Relaxed point defects in SbGaO4 (I41md)

Each is one defect in a periodic cell, named by the atoms that it adds and removes. Nearby atoms may have rearranged, and its site needn't be the most stable one. Unless it was free, the lattice is the bulk crystal's, which may come from another functional.

One interstitial Sb atom (Ga16O64Sb17, charge +5), loosely relaxed in r2SCAN:
97
Lattice="6.5091 -6.5091 6.0912 6.5091 6.5091 6.0912 -6.5091 -6.5091 6.0912" pbc="T T T"
O 1.353 0.001 1.438
O 0.336 -2.07 2.991
Ga 1.174 0.905 3.001
O 3.233 -1.262 3.058
O 3.093 1.216 3.053
O -1.905 -2.945 4.309
O 4.499 3.28 4.546
Ga 0.167 -3.464 4.572
O 2.028 -3.333 4.554
O 4.56 -3.226 4.565
O 1.29 -0.005 4.603
Sb 3.331 -0.08 4.671
O -3.156 -5.207 6.024
O 0.008 -2.041 6.029
O 6.398 1.948 6.03
O 3.302 -5.217 6.053
O 6.421 -4.554 6.143
O -0.105 -4.542 6.095
Ga 3.261 -3.275 6.057
O 3.228 -1.338 6.11
Sb 6.458 -0.052 6.137
Sb 0.001 -0.034 6.145
O 3.33 1.277 6.092
O 6.533 4.461 6.145
Sb 6.502 6.47 6.12
Ga -3.155 -6.59 7.509
Ga 3.051 -6.39 7.488
O -1.293 -6.581 7.592
O 5.12 -6.628 7.635
O 1.208 -6.475 7.584
Sb -0.032 -3.261 7.64
O 1.963 -3.325 7.599
O -2.056 -3.22 7.585
O 4.451 -3.232 7.628
Sb 6.42 -3.189 7.615
Ga 3.236 -0.065 7.571
O 5.199 -0.075 7.604
O 1.286 0.001 7.592
O 7.776 0.068 7.567
Sb 6.651 3.064 7.574
O 4.598 3.546 7.808
O 0.095 -8.522 9.098
Sb 5.107 -7.867 9.121
O 3.14 -7.755 9.144
Ga -0.045 -6.536 9.066
O 3.216 -5.281 9.14
O -0.108 -4.556 9.099
O 6.323 -4.478 9.105
O -0.003 -1.981 9.111
O 6.535 -1.954 9.107
O 3.178 -1.27 9.143
O 9.689 -1.238 9.125
Ga -0.004 -0.032 9.091
Ga 6.508 -0.042 9.084
O 3.322 1.188 9.126
O 6.468 1.912 9.118
Sb -3.196 -9.786 9.176
Sb 3.184 -3.255 9.171
Sb 9.76 -3.192 9.153
Ga -0.042 -9.817 10.592
O -1.248 -6.577 10.636
O 5.144 -6.614 10.621
O 1.157 -6.482 10.649
O 8.412 -3.378 10.571
Ga -0.031 -3.261 10.577
O 4.497 -3.233 10.62
Ga 6.424 -3.173 10.619
O 5.24 -0.074 10.639
O 1.949 -9.85 10.691
O 1.927 -3.339 10.662
O 1.243 0.008 10.676
Sb 3.24 -0.047 10.698
O 7.746 0.044 10.661
Sb 9.754 -0.01 10.686
Sb 3.068 -6.387 10.778
O 0.028 -8.539 12.138
O 3.151 -7.784 12.146
O 6.442 -4.546 12.137
Ga 9.681 -3.259 12.056
Ga 3.273 -3.242 12.12
Ga 3.17 -9.75 12.187
O 3.3 -5.186 12.226
O 6.539 -2.033 12.182
O 3.225 -1.319 12.158
O 9.667 -1.297 12.164
Sb 6.47 -0.039 12.183
O 8.517 -3.34 13.639
O 1.933 -9.885 13.738
O 5.21 -6.576 13.673
Ga 3.251 -6.51 13.678
O 2.071 -3.338 13.697
Sb 6.478 -3.301 13.719
O 4.514 -3.222 13.699
O 3.307 -5.273 15.233
O 6.528 -4.578 15.199
Sb 9.582 -3.433 15.246
O 5.25 -6.583 16.775

One interstitial Sb atom (Ga16O64Sb17, charge +3), loosely relaxed in r2SCAN:
97
Lattice="6.5091 -6.5091 6.0912 6.5091 6.5091 6.0912 -6.5091 -6.5091 6.0912" pbc="T T T"
O -0.006 -2.142 3.01
Sb 0.71 -0.316 2.995
Sb -3.247 -3.278 3.073
O 3.089 -1.238 3.058
O 3.17 1.199 3.068
Sb 3.284 3.229 3.08
Ga 0.008 -3.373 4.542
O -1.94 -3.287 4.528
O 4.554 -3.274 4.516
O 4.571 3.179 4.53
O 1.973 -3.248 4.558
Sb 3.409 -0.02 4.682
O 1.444 -0.134 4.922
Ga -3.194 -3.291 6.03
Ga 3.295 -3.296 6.014
Ga 3.311 3.234 6.048
Sb 0.013 -6.506 6.099
O 3.265 -5.256 6.074
O -3.175 -5.229 6.072
O 0.041 -4.517 6.107
O -0.079 -1.998 6.082
O 3.47 -1.338 6.13
Sb 6.525 0.013 6.124
O 3.35 1.29 6.105
O 6.419 4.512 6.107
O -5.018 -6.671 7.244
Ga 3.181 -6.629 7.505
Ga -3.076 -6.537 7.507
O 1.299 -6.561 7.568
O -1.22 -6.486 7.622
O 5.235 -6.39 7.629
O -1.983 -3.333 7.63
Sb -0.007 -3.242 7.638
O 2.017 -3.2 7.555
Sb 6.608 -3.097 7.586
O 7.823 -0.068 7.565
O 1.313 -0.022 7.631
Ga 3.277 0.021 7.572
O 5.259 0.045 7.591
Sb 6.513 3.141 7.584
O 4.528 3.219 7.621
O 4.573 -3.473 7.741
O 0.01 -8.481 9.106
O 3.29 -7.768 9.133
Ga 0.075 -6.511 9.071
O 3.207 -5.278 9.14
Ga 5.071 -5.107 9.125
O 0.127 -4.534 9.102
O 6.736 -4.39 9.075
O 0.026 -1.964 9.11
O 6.511 -1.904 9.12
O 3.334 -1.218 9.125
Ga 0.057 0.007 9.095
Ga 6.538 0.018 9.078
O 3.257 1.245 9.135
O 9.724 1.231 9.129
O 6.588 1.918 9.099
Sb 3.119 -3.132 9.153
Sb 9.756 3.212 9.158
O 4.592 -3.504 10.455
Ga 0.025 -9.787 10.575
O -1.172 -6.485 10.611
Ga -0.015 -3.228 10.586
Ga 6.631 -3.104 10.645
O 1.282 -0.022 10.634
O 5.293 0.051 10.641
O 1.996 -9.74 10.652
O 1.257 -6.559 10.655
O 5.22 -6.388 10.652
O 1.971 -3.186 10.686
O 8.53 -3.224 10.662
Sb 3.287 0.016 10.691
O 7.786 -0.044 10.666
Sb 9.772 -0.017 10.674
Sb 3.196 -6.614 10.759
O -0.033 -8.484 12.112
O 0.055 -4.523 12.109
Ga 3.294 -3.304 12.135
O 3.475 -1.344 12.087
O 9.859 -1.321 12.137
O 0.042 -10.989 12.202
O 3.331 -7.849 12.215
O 3.22 -5.254 12.164
O 6.531 -4.49 12.159
O 6.471 -1.994 12.186
Sb 6.492 -6.495 12.302
O 2.061 -9.727 13.681
Ga 3.265 -6.526 13.682
O 5.218 -6.472 13.738
O 4.511 -3.276 13.704
Sb 6.53 -3.265 13.739
O 2.008 -3.235 13.677
O 8.537 -3.235 13.686
O 3.293 -7.785 15.23
O 6.561 -4.547 15.202
O 5.264 -6.473 16.706
Sb 6.483 -6.486 18.223

One interstitial Sb atom (Ga16O64Sb17, charge +4, atomic moments summing to 0.9 μB), loosely relaxed in r2SCAN:
97
Lattice="6.5091 -6.5091 6.0912 6.5091 6.5091 6.0912 -6.5091 -6.5091 6.0912" pbc="T T T"
O 1.417 -0.09 1.364
O 0.048 -2.078 3.03
O 3.191 -1.268 3.043
Sb 0.401 -0.209 2.997
O 3.197 1.209 3.052
O -1.923 -3.282 4.523
O 4.571 -3.295 4.535
O 4.58 3.207 4.538
Ga 0.031 -3.376 4.552
O 1.989 -3.276 4.556
Sb 3.403 -0.039 4.622
O 1.359 -0.07 4.691
Ga -3.183 -3.297 6.023
Ga 3.3 -3.303 6.01
Sb 0.001 -6.509 6.102
O 3.327 -5.275 6.113
O -3.208 -5.238 6.097
O 0.027 -4.52 6.102
O -0.047 -1.985 6.057
O 3.389 -1.327 6.097
Sb 6.52 0.008 6.125
O 3.316 1.271 6.06
Ga 3.323 3.228 6.053
O 6.45 4.53 6.134
Ga -3.094 -6.556 7.545
Ga 3.129 -6.636 7.52
O 2.001 -3.207 7.519
Ga 3.295 0.038 7.546
O 1.275 -6.559 7.571
O -1.23 -6.487 7.615
O -1.98 -3.301 7.621
Sb -0.018 -3.243 7.628
Sb 6.636 -3.128 7.566
O 7.829 -0.059 7.567
O 1.331 -0.008 7.589
O 5.264 0.003 7.605
Sb 6.538 3.148 7.593
O 4.552 3.224 7.625
O 5.339 -6.39 7.762
O 4.576 -3.453 7.769
O 0.014 -8.485 9.106
O 3.305 -7.775 9.114
Ga 0.049 -6.509 9.073
O 3.129 -5.268 9.137
Ga 4.927 -4.889 9.13
O 6.745 -4.58 9.092
O 0.117 -4.527 9.1
O 0.092 -1.966 9.108
O 6.555 -1.978 9.13
O 3.303 -1.186 9.121
Ga 0.07 0.004 9.087
Ga 6.565 0.003 9.083
O 3.266 1.246 9.131
O 9.75 1.224 9.134
O 6.577 1.935 9.108
Sb -3.21 -3.28 9.173
Sb 3.004 -3.069 9.164
Sb 3.271 3.221 9.161
Sb 9.781 3.213 9.164
O 4.56 -3.454 10.443
O 5.309 -6.392 10.516
Ga 0.032 -9.784 10.57
O -1.175 -6.489 10.619
Ga -0.026 -3.241 10.593
O 5.298 0.017 10.629
O 2.004 -9.74 10.652
O 1.246 -6.559 10.656
Sb 3.175 -6.631 10.735
O 1.941 -3.193 10.738
O 8.542 -3.245 10.661
Ga 6.663 -3.114 10.676
O 1.3 -0.022 10.654
Sb 3.303 0.033 10.702
O 7.793 -0.04 10.674
Sb 9.787 -0.021 10.683
O -0.02 -8.492 12.112
O 3.297 -5.271 12.133
O 0.037 -4.525 12.122
O 6.52 -4.497 12.141
O 3.402 -1.329 12.111
O 0.041 -11.015 12.2
O 3.356 -7.848 12.2
Ga 3.303 -3.305 12.151
O 6.472 -1.997 12.191
O 9.881 -1.318 12.159
Sb 6.501 -6.496 12.289
O 2.07 -9.756 13.686
Ga 3.277 -6.527 13.681
O 5.233 -6.496 13.731
O 2.021 -3.26 13.686
O 4.527 -3.294 13.697
Sb 6.539 -3.269 13.743
O 8.546 -3.245 13.679
O 3.287 -7.788 15.232
O 6.574 -4.559 15.202
O 5.28 -6.5 16.709
Sb 6.509 -6.495 18.22

O in place of one Ga atom (Ga15O65Sb16, charge +1, atomic moments summing to 1.7 μB), loosely relaxed in r2SCAN:
96
Lattice="6.5091 -6.5091 6.0912 6.5091 6.5091 6.0912 -6.5091 -6.5091 6.0912" pbc="T T T"
O 1.391 0.08 1.374
O -0.322 -0.488 2.636
O -0.143 -1.872 2.894
Sb 3.241 -3.243 3.078
Sb 3.277 3.25 3.08
O -1.958 -3.224 4.535
O 1.937 -3.239 4.542
Ga -0.015 -3.307 4.6
O 4.526 -3.265 4.553
O 1.273 -0.004 4.607
Sb 3.207 0.002 4.607
O 4.551 3.285 4.554
O -3.218 -5.218 6.044
Ga 3.259 -3.251 6.044
Ga 3.25 3.24 6.039
Sb -0.011 -6.518 6.113
O 3.323 -5.248 6.132
O -0.01 -4.524 6.108
O 6.466 -4.516 6.107
O 0 -2.024 6.079
O 3.29 -1.3 6.083
Sb 6.501 -0.01 6.106
O 3.289 1.297 6.075
Ga 3.246 0.003 7.549
Sb 6.498 3.19 7.537
O 5.301 -6.761 7.623
Ga -3.202 -6.509 7.561
O -1.288 -6.518 7.586
O 1.233 -6.51 7.607
Ga 3.105 -6.536 7.605
O 2.009 -3.272 7.601
O 4.528 -3.266 7.624
O -2.009 -3.244 7.604
Sb -0.002 -3.242 7.639
Sb 6.525 -3.202 7.622
O 1.284 0.005 7.569
O 5.234 0.031 7.594
O 7.781 0.04 7.598
O 4.511 3.26 7.594
O -0.015 -8.483 9.113
O -3.26 -7.758 9.128
O 3.239 -7.762 9.14
Ga -0.045 -6.514 9.102
O -3.223 -5.255 9.134
O 3.259 -5.275 9.122
O -0.013 -4.538 9.1
O 6.443 -4.51 9.126
O 0.008 -1.957 9.101
O 6.527 -1.946 9.115
O 3.279 -1.257 9.117
Ga 6.524 0.009 9.076
O 3.284 1.255 9.119
O 6.506 2.073 9.118
Sb 3.246 -9.765 9.163
Sb 3.246 -3.264 9.156
O 9.763 -1.245 9.15
O 9.764 1.256 9.156
Ga -0.013 -9.771 10.592
O 1.962 -9.787 10.639
O 1.237 -6.513 10.646
O 1.973 -3.254 10.625
O 4.557 -3.27 10.613
O 8.479 -3.258 10.628
Ga 0.004 -3.246 10.559
Ga 6.526 -3.229 10.635
O 1.29 0.012 10.58
O 5.286 0.024 10.628
O -1.27 -6.527 10.658
Sb 3.248 -6.507 10.724
Sb 3.288 0 10.664
O 7.773 0.035 10.667
Sb 9.786 0.002 10.711
O 5.168 -6.505 10.776
Ga 3.25 -9.755 12.131
O -0.002 -4.52 12.108
Ga 3.259 -3.261 12.126
O 0.04 -2.004 12.145
O 3.288 -1.294 12.129
Sb 0.116 0.004 12.134
O 0.007 -8.517 12.157
O 3.172 -7.808 12.193
Sb 6.511 -6.499 12.157
O 3.187 -5.202 12.187
O 6.508 -4.477 12.175
O 6.507 -1.992 12.184
O 9.769 -1.281 12.194
O 1.997 -9.798 13.718
Ga 3.265 -6.505 13.664
O 5.224 -6.51 13.667
O 4.486 -3.252 13.701
Sb 6.498 -3.262 13.736
O 1.972 -3.213 13.707
O 8.511 -3.248 13.702
Ga 6.51 -6.503 15.114
O 6.494 -4.545 15.205
O 5.289 -6.521 16.764

O in place of one Ga atom (Ga15O65Sb16, charge -1), loosely relaxed in r2SCAN:
96
Lattice="6.5091 -6.5091 6.0912 6.5091 6.5091 6.0912 -6.5091 -6.5091 6.0912" pbc="T T T"
O 1.298 0.331 1.454
O 0.696 0.542 2.729
O 0.038 -2.007 3.008
Sb 3.231 -3.245 3.07
Sb 3.265 3.243 3.077
O -1.978 -3.26 4.548
O 4.538 -3.26 4.521
Ga 0 -3.199 4.483
O 1.972 -3.25 4.554
Sb 3.247 -0.02 4.646
O 4.545 3.282 4.551
O 1.348 -0.102 4.771
O 3.187 -5.22 6.03
O 6.461 -4.484 6.046
Ga 3.256 -3.261 6.029
Ga 3.254 3.239 6.041
Sb 0.008 -6.505 6.112
Sb 6.349 -6.512 6.126
O -3.213 -5.223 6.086
O -0.003 -4.516 6.079
O -0.032 -2.04 6.11
O 3.363 -1.319 6.11
Sb -0.019 -0.024 6.092
Sb 6.512 0.03 6.118
O 3.332 1.29 6.101
O 6.499 2.027 6.102
Ga 3.244 -6.523 7.545
O 5.102 -6.517 7.5
Ga -3.142 -6.481 7.594
O -1.243 -6.523 7.606
O 1.291 -6.506 7.582
O -2.007 -3.271 7.616
Sb 0.006 -3.268 7.645
O 2.013 -3.257 7.61
O 4.513 -3.279 7.615
Sb 6.511 -3.208 7.559
O 1.276 -0.012 7.608
Ga 3.237 -0.01 7.572
O 5.223 -0.039 7.596
O 7.78 -0.042 7.598
O 4.483 3.253 7.608
Sb 6.498 3.269 7.684
O 6.521 -4.592 8.991
O 0.015 -8.479 9.103
O 3.199 -7.765 9.137
O -3.262 -7.742 9.124
Ga 0.048 -6.513 9.099
O 3.216 -5.262 9.134
O 0.008 -4.546 9.123
O 0.004 -1.978 9.118
O 6.498 -2.034 9.113
O 9.723 -1.268 9.12
Ga -0.001 -0.01 9.068
Ga 6.475 -0.009 9.079
O 9.731 1.247 9.121
O 6.489 1.919 9.122
Sb 3.252 -9.757 9.17
O -3.192 -5.265 9.157
Sb 3.255 -3.277 9.17
O 3.242 -1.262 9.158
O 3.244 1.237 9.152
Ga -0.004 -9.771 10.571
O 1.959 -9.799 10.639
O -1.238 -6.51 10.649
O 4.561 -3.279 10.633
Ga 6.523 -3.263 10.636
O 8.467 -3.325 10.622
Ga 0.009 -3.245 10.615
O 1.977 -3.24 10.644
O 7.725 -0.039 10.627
O 1.267 -6.496 10.666
Sb 3.312 -6.515 10.697
O 5.233 -6.49 10.72
O 5.23 -0.056 10.672
O 1.2 0.017 10.708
Sb 3.212 -0.004 10.715
Sb 9.724 -0.006 10.668
Ga 3.259 -9.757 12.124
O 0.004 -8.492 12.128
Ga 3.248 -3.269 12.138
O 9.683 -1.31 12.117
O 3.213 -7.812 12.174
O 3.206 -5.219 12.175
O 6.51 -4.498 12.179
O 0.04 -1.991 12.189
O 6.516 -2.003 12.179
O 3.191 -1.273 12.215
Ga 3.249 -6.512 13.643
O 2.001 -9.791 13.694
O 5.213 -6.514 13.692
O 2.012 -3.283 13.693
Sb 6.508 -3.264 13.73
O 8.508 -3.273 13.701
O 4.504 -3.24 13.7
O 6.502 -4.55 15.194
O 5.21 -6.523 16.687

O in place of one Ga atom (Ga15O65Sb16, charge -3), loosely relaxed in r2SCAN:
96
Lattice="6.5091 -6.5091 6.0912 6.5091 6.5091 6.0912 -6.5091 -6.5091 6.0912" pbc="T T T"
O 1.447 -0.075 1.411
Sb -3.247 -3.264 3.094
Sb 3.263 -3.25 3.087
O 0.094 -2.047 3.071
Sb 3.261 3.242 3.086
Ga 0.022 -3.243 4.499
O -1.961 -3.253 4.558
O 2.005 -3.273 4.573
O 4.564 -3.309 4.56
O 1.306 -0.011 4.634
Sb 3.214 -0.005 4.613
O 4.562 3.257 4.551
O -3.182 -5.223 6.039
Ga -3.254 -3.257 6.043
Sb 0.003 -0.007 6.041
Sb -6.316 -6.485 6.121
Sb 0.001 -6.516 6.1
O 3.129 -5.24 6.088
O 0.016 -4.519 6.092
Ga 3.275 -3.274 6.053
O 0.009 -2.033 6.097
O 6.506 -1.989 6.109
O 3.313 -1.307 6.084
Sb 6.507 0.012 6.137
O 3.303 1.294 6.088
O 6.515 2.033 6.12
Ga 3.28 3.245 6.051
O 6.475 4.528 6.109
O 5.328 -5.848 7.276
Ga 3.113 -6.573 7.595
Ga -3.229 -6.519 7.555
O -1.278 -6.505 7.59
O 1.23 -6.538 7.612
O -1.986 -3.268 7.62
Sb 0.007 -3.256 7.647
O 4.497 -3.251 7.609
O 2.006 -3.244 7.624
O 1.283 -0.012 7.574
Ga 3.251 -0.011 7.552
O 5.223 0.013 7.596
O 7.815 0.005 7.592
O 4.495 3.238 7.63
Sb 6.526 -3.297 7.664
Sb 6.522 3.291 7.697
O 4.85 -6.971 8.07
O -0.012 -8.482 9.12
Ga -0.025 -6.51 9.12
O -3.201 -5.261 9.144
O 0.013 -4.541 9.125
O 6.582 -4.472 9.138
O -0.003 -1.972 9.116
O 6.516 -1.925 9.104
O 3.293 -1.265 9.12
Ga 6.545 -0.011 9.076
O 3.28 1.238 9.123
O 6.526 1.908 9.118
O -3.17 -7.773 9.154
O 2.99 -7.823 9.248
O 3.131 -5.253 9.167
Sb 3.264 -3.277 9.176
Ga 0.023 -9.752 10.617
O 1.978 -9.836 10.643
O 4.541 -3.285 10.642
Ga 6.532 -3.285 10.573
Ga 0.006 -3.24 10.63
O 1.962 -3.204 10.647
O 1.312 -0.026 10.581
O 5.283 0.001 10.641
O -1.263 -6.495 10.672
O 1.233 -6.484 10.687
Sb 3.285 -6.52 10.711
O 5.196 -6.517 10.744
O 8.511 -3.246 10.661
Sb 3.297 -0.013 10.675
O 7.788 -0.023 10.664
Sb 9.822 0.003 10.707
O 0.182 -10.948 12.119
Ga 3.262 -3.268 12.134
O 3.362 -1.312 12.123
O 9.735 -1.307 12.141
O 3.205 -7.814 12.191
O 3.203 -5.215 12.182
O 6.523 -4.492 12.178
O 6.509 -2.006 12.174
O 2.047 -9.743 13.707
Ga 3.27 -6.514 13.656
O 5.232 -6.508 13.663
O 2.041 -3.263 13.698
O 4.523 -3.267 13.711
Sb 6.52 -3.266 13.727
O 8.517 -3.262 13.706
Ga 6.499 -6.509 15.137
O 3.284 -7.762 15.236
O 3.269 -5.261 15.232
O 6.528 -4.541 15.197
O 5.313 -6.495 16.737

O in place of one Ga atom (Ga15O65Sb16, charge -2, atomic moments summing to 0.9 μB), loosely relaxed in r2SCAN:
96
Lattice="6.5091 -6.5091 6.0912 6.5091 6.5091 6.0912 -6.5091 -6.5091 6.0912" pbc="T T T"
O 1.435 -0.037 1.417
Sb -3.267 -3.269 3.092
Sb 3.262 -3.246 3.088
O 0.067 -2.033 3.064
Sb 3.271 3.244 3.09
Ga 0.012 -3.244 4.502
O 2 -3.292 4.576
O 4.558 -3.291 4.561
O -1.975 -3.239 4.551
O 1.297 0.007 4.624
Sb 3.206 -0.001 4.611
O 4.56 3.28 4.565
O -3.186 -5.224 6.031
Ga -3.251 -3.258 6.046
Sb -0.005 -0.007 6.029
Sb -6.264 -6.472 6.078
Sb -0.018 -6.514 6.106
O 3.23 -5.248 6.13
O -0.001 -4.516 6.091
Ga 3.274 -3.258 6.054
O 0.013 -2.032 6.092
O 3.299 -1.303 6.082
Sb 6.506 0.025 6.136
O 3.307 1.295 6.088
O 6.509 2.041 6.115
Ga 3.273 3.238 6.058
O 5.353 -6 7.427
Ga 3.248 -0.01 7.548
Ga 3.049 -6.558 7.628
Ga -3.234 -6.516 7.555
O -1.297 -6.515 7.59
O 1.199 -6.505 7.621
O -1.987 -3.254 7.62
Sb 0.006 -3.253 7.646
O 2.009 -3.272 7.622
O 4.511 -3.246 7.603
O 1.28 -0.003 7.56
O 5.229 0.007 7.597
O 7.818 0.017 7.592
O 4.492 3.253 7.634
Sb 6.542 -3.234 7.664
Sb 6.523 3.293 7.686
O 4.943 -7.196 7.923
O -0.009 -8.481 9.121
Ga -0.057 -6.508 9.125
O -3.198 -5.255 9.146
O 3.226 -5.29 9.132
O -0.01 -4.537 9.124
O 6.553 -4.459 9.102
O 0.007 -1.965 9.116
O 6.536 -1.904 9.122
O 3.292 -1.268 9.115
Ga 6.559 0.011 9.078
O 3.29 1.24 9.116
O 6.526 1.925 9.119
O -3.193 -7.769 9.152
O 2.996 -7.806 9.224
Sb 3.278 -3.28 9.163
O 1.329 -0.002 10.547
Ga 0.009 -9.759 10.614
O 1.973 -3.252 10.627
O 4.544 -3.279 10.639
Ga 6.531 -3.293 10.573
Ga 0.008 -3.241 10.623
O 5.293 0.002 10.634
O 1.963 -9.838 10.65
O -1.267 -6.5 10.678
O 1.232 -6.461 10.68
Sb 3.268 -6.525 10.73
O 5.184 -6.54 10.717
O 8.509 -3.241 10.661
Sb 3.314 -0.013 10.663
O 7.8 0.004 10.69
Sb 9.823 0.005 10.725
Ga 3.26 -3.266 12.131
O 3.33 -1.309 12.114
O 0.093 -10.968 12.151
O 0.014 -8.492 12.189
O 3.191 -7.815 12.199
O 3.215 -5.214 12.187
O 6.506 -4.49 12.172
O 0.008 -1.967 12.187
O 6.513 -2 12.176
O 9.742 -1.29 12.198
O 2.049 -9.741 13.708
Ga 3.272 -6.512 13.668
O 5.229 -6.516 13.656
O 2.035 -3.264 13.702
O 4.514 -3.258 13.708
Sb 6.506 -3.263 13.728
O 8.507 -3.268 13.706
Ga 6.504 -6.508 15.117
O 3.286 -5.262 15.249
O 6.509 -4.544 15.197
O 3.289 -7.756 15.257
O 5.326 -6.494 16.784

O in place of one Sb atom (Ga16O65Sb15, charge +1), loosely relaxed in r2SCAN:
96
Lattice="6.5091 -6.5091 6.0912 6.5091 6.5091 6.0912 -6.5091 -6.5091 6.0912" pbc="T T T"
O 1.324 0.024 1.591
O 0.019 -1.962 3.047
O 3.256 -1.252 3.046
Sb -3.251 -3.257 3.064
Sb 3.246 -3.256 3.073
Ga 0.111 0.009 3.058
Ga -0.001 -3.255 4.542
O -1.963 -3.232 4.54
O 4.53 -3.243 4.545
O 4.544 3.266 4.537
O 1.963 -3.261 4.554
O 1.269 0.007 4.606
Sb 3.268 0.003 4.599
O -3.223 -5.223 6.048
Ga -3.258 -3.257 6.032
Ga 3.259 -3.264 6.04
Ga 3.249 3.249 6.035
O 3.246 -5.247 6.092
O -0.019 -4.52 6.076
O 0.002 -2.003 6.092
O 3.262 -1.286 6.067
O 3.266 1.294 6.065
O 6.468 4.602 6.189
O 6.303 6.058 6.5
O 5.387 -6.776 7.455
Ga -3.251 -6.521 7.527
Ga 3.074 -6.531 7.526
O -1.314 -6.532 7.571
O 1.208 -6.523 7.577
O -2.005 -3.252 7.603
Sb -0.008 -3.266 7.623
O 1.993 -3.277 7.598
O 4.496 -3.251 7.59
Sb 6.514 -3.288 7.581
O 1.287 0 7.607
Ga 3.257 0.004 7.558
O 5.237 0.044 7.572
O 7.802 0.054 7.577
O 4.516 3.261 7.611
Sb 6.506 3.22 7.708
O -0.008 -8.483 9.123
O 3.28 -7.744 9.084
Ga -0.04 -6.534 9.075
O -3.267 -5.263 9.122
O 3.31 -5.284 9.068
O -0.019 -4.565 9.081
O 6.47 -4.571 9.089
Sb 3.256 -3.257 9.142
O 0.004 -1.986 9.108
O 6.516 -2 9.073
O 3.291 -1.265 9.094
O 9.703 -1.26 9.102
Ga 6.51 -0.038 9.072
O 3.3 1.266 9.102
O 9.724 1.264 9.113
Sb 9.753 -3.249 9.152
Ga 0.003 0.004 9.185
O 6.509 1.948 9.155
Ga -0.006 -3.282 10.541
Ga 0.003 -9.808 10.64
O 1.979 -9.742 10.623
O -1.245 -6.471 10.645
O 1.263 -6.465 10.626
O 5.283 -6.52 10.648
O 1.955 -3.269 10.616
O 4.533 -3.267 10.62
Ga 6.498 -3.274 10.58
O 8.469 -3.274 10.628
O 1.296 -0.012 10.561
O 5.232 -0.029 10.623
Sb 3.275 -6.505 10.665
Sb 3.2 0 10.656
O 7.758 -0.016 10.652
Sb 9.79 -0.004 10.67
O 3.255 -7.789 12.141
O 3.269 -5.217 12.139
Ga 3.25 -3.256 12.118
O 3.241 -1.298 12.141
O -0.027 -10.972 12.153
O 0.016 -8.45 12.164
Sb 0.017 -6.483 12.192
Sb 6.505 -6.506 12.249
O 6.499 -4.506 12.179
O 0.002 -4.415 12.162
O 6.495 -2.017 12.159
O 9.74 -1.296 12.167
Sb 6.462 -0.016 12.17
Ga 3.26 -6.504 13.644
O 2.013 -9.778 13.684
O 5.214 -6.517 13.702
O 1.989 -3.243 13.697
O 4.493 -3.249 13.696
Sb 6.501 -3.248 13.73
O 8.51 -3.247 13.696
O 6.498 -4.533 15.203
O 5.191 -6.551 16.652

O in place of one Sb atom (Ga16O65Sb15, charge -1, atomic moments summing to 1.7 μB), loosely relaxed in r2SCAN:
96
Lattice="6.5091 -6.5091 6.0912 6.5091 6.5091 6.0912 -6.5091 -6.5091 6.0912" pbc="T T T"
O 1.106 -0.003 1.522
O 0.001 -1.964 3.028
O 3.183 -1.23 2.991
O 3.186 1.23 2.991
Sb -3.235 -3.256 3.056
Sb 3.236 -3.256 3.056
Ga 0.001 -0.001 3.155
Ga 0 -3.255 4.498
O 1.958 -3.251 4.542
O -1.958 -3.249 4.543
O 4.516 -3.218 4.516
O 4.516 3.219 4.516
O 1.252 0.001 4.617
Sb 3.259 0 4.581
Ga 3.261 -3.257 6.027
Ga 3.261 3.257 6.027
O -3.249 -5.229 6.07
O 3.251 -5.228 6.069
O 0 -4.508 6.076
O 0.001 -2.004 6.097
O 3.251 -1.286 6.051
Sb 6.509 -0.001 6.109
O 3.252 1.285 6.052
Sb 0 0 6.195
O 6.502 -6.504 6.756
Ga -3.157 -6.509 7.516
Ga 3.158 -6.509 7.515
O -1.26 -6.511 7.577
O 1.26 -6.509 7.577
O 5.395 -6.511 7.617
O -2.002 -3.269 7.601
Sb 0 -3.261 7.646
O 2.003 -3.27 7.601
Sb 6.509 -3.267 7.596
O 4.495 -3.248 7.595
O 1.299 0 7.621
Ga 3.262 -0.001 7.556
O 5.216 -0.001 7.585
O 7.803 0 7.585
O 4.495 3.249 7.595
Sb 6.51 3.267 7.596
O 0.001 -8.469 9.113
O 3.324 -7.739 9.082
Ga 0.001 -6.509 9.083
O 3.323 -5.28 9.083
O 0 -4.55 9.113
O 6.51 -4.546 9.118
Sb 3.274 -3.254 9.147
Sb 9.746 -3.253 9.147
O 0 -1.983 9.116
O 6.51 -1.981 9.085
O 3.3 -1.265 9.108
O 9.72 -1.263 9.109
Ga 6.509 -0.001 9.062
O 3.3 1.264 9.108
O 9.722 1.264 9.109
O 6.509 1.98 9.085
Ga 0.001 -0.001 9.197
Ga 0 -9.785 10.629
O 1.994 -9.729 10.607
O -1.265 -6.51 10.617
O 1.265 -6.509 10.618
O 1.995 -3.29 10.607
O 4.551 -3.26 10.634
Ga 6.51 -3.255 10.589
O 8.468 -3.26 10.634
Ga 0.001 -3.235 10.629
O 1.296 0.003 10.578
O 5.245 -0.001 10.64
O 7.773 0 10.639
Sb 3.251 -6.509 10.672
O 5.258 -6.51 10.707
Sb 3.207 0 10.66
Sb 9.811 0 10.662
Ga 3.249 -9.767 12.118
O 3.257 -7.795 12.143
O 3.259 -5.224 12.143
Ga 3.25 -3.252 12.118
O 0.001 -2.125 12.15
O -0.001 -10.893 12.151
O 0.001 -8.446 12.157
O 0 -4.574 12.157
O 6.509 -4.505 12.189
O 6.51 -2.002 12.167
O 3.259 -1.281 12.16
O 9.76 -1.281 12.16
Sb 6.509 0 12.171
Ga 3.248 -6.51 13.647
O 2.016 -9.757 13.686
O 5.21 -6.51 13.713
O 2.015 -3.263 13.686
O 4.507 -3.239 13.692
Sb 6.51 -3.248 13.737
O 8.512 -3.24 13.692
O 6.508 -4.527 15.206
O 5.214 -6.507 16.671
